Relaxed point defects in LaCaBa3Fe5O13 (P4/mmm)

Each is one defect in a periodic cell, named by the atoms that it adds and removes. Nearby atoms may have rearranged, and its site needn't be the most stable one. Unless it was free, the lattice is the bulk crystal's, which may come from another functional.

One interstitial O atom (Ba12Ca4Fe20La4O53, net moment 0.9 μB), relaxed in r2SCAN+U with the lattice free:
93
Lattice="-0.0001 5.5838 0.0001 5.5886 -0.0001 -0.0029 0.0201 -0.0003 -39.1282" pbc="T T T"
Fe 0.03 2.778 -39.091
Fe 2.814 5.57 -39.103
Ba 5.603 5.57 -37.167
Ba 2.85 2.778 -37.145
O 2.801 5.57 -37.088
O 0.027 2.778 -36.979
Fe 2.798 5.57 -35.194
Fe 0.161 2.777 -35.099
O 1.472 1.29 -34.817
O 4.06 1.263 -34.811
O 1.473 4.265 -34.815
O 4.06 4.294 -34.812
O 5.439 2.78 -33.256
Ca 2.936 2.778 -33.203
La 5.57 5.57 -33.203
O 1.436 1.334 -31.525
O 4.141 1.321 -31.467
O 1.434 4.225 -31.522
O 4.138 4.235 -31.467
Fe 0.027 2.778 -31.385
Fe 2.781 5.571 -31.181
Ba 2.803 2.779 -29.36
Ba 5.571 5.57 -29.361
O 5.603 2.778 -29.336
O 2.762 5.571 -29.261
Fe 5.59 2.779 -27.442
Fe 2.784 5.571 -27.386
O 4.185 1.387 -27.056
O 4.185 4.17 -27.057
O 1.396 1.388 -27.036
O 1.396 4.17 -27.036
Ca 2.788 2.779 -25.456
La 5.581 5.571 -25.46
O 1.395 1.388 -23.984
O 4.178 1.388 -23.99
O 1.395 4.17 -23.983
O 4.178 4.17 -23.99
Fe 5.582 2.779 -23.548
Fe 2.787 5.571 -23.545
O 5.581 2.779 -21.692
O 2.789 5.571 -21.688
Ba 2.788 2.779 -21.563
Ba 5.583 5.571 -21.532
O 1.39 1.384 -19.569
O 4.189 1.384 -19.57
Fe 5.583 2.779 -19.607
O 1.39 4.174 -19.569
O 4.189 4.174 -19.57
Fe 2.789 5.571 -19.604
Ba 5.584 5.571 -17.671
Ba 2.79 2.779 -17.644
O 5.585 2.779 -17.417
O 2.79 5.571 -17.418
Fe 5.585 2.779 -15.583
Fe 2.791 5.571 -15.582
O 1.4 1.389 -15.088
O 4.182 1.389 -15.09
O 1.4 4.169 -15.088
O 4.182 4.169 -15.09
Ca 2.792 2.779 -13.713
La 5.586 5.571 -13.702
O 1.398 1.386 -12.016
O 4.187 1.386 -12.017
O 1.398 4.172 -12.016
O 4.187 4.172 -12.017
Fe 5.587 2.779 -11.707
Fe 2.793 5.571 -11.706
Ba 2.794 2.779 -9.797
O 5.588 2.779 -9.801
O 2.793 5.571 -9.799
Ba 5.588 5.571 -9.799
Fe 5.589 2.779 -7.893
Fe 2.794 5.571 -7.891
O 1.4 1.386 -7.583
O 4.189 1.386 -7.584
O 1.4 4.172 -7.582
O 4.189 4.172 -7.584
Ca 2.796 2.779 -5.881
La 5.59 5.571 -5.896
O 1.406 1.388 -4.509
O 4.187 1.388 -4.51
O 1.406 4.17 -4.509
O 4.187 4.17 -4.51
Fe 0.003 2.779 -4.015
Fe 2.797 5.571 -4.013
O 0.003 2.779 -2.184
O 2.798 5.571 -2.176
Ba 2.799 2.779 -1.951
Ba 0.002 5.571 -1.922
O 1.392 1.392 -0.027
O 4.206 1.392 -0.024
O 1.392 4.165 -0.027
O 4.206 4.165 -0.024
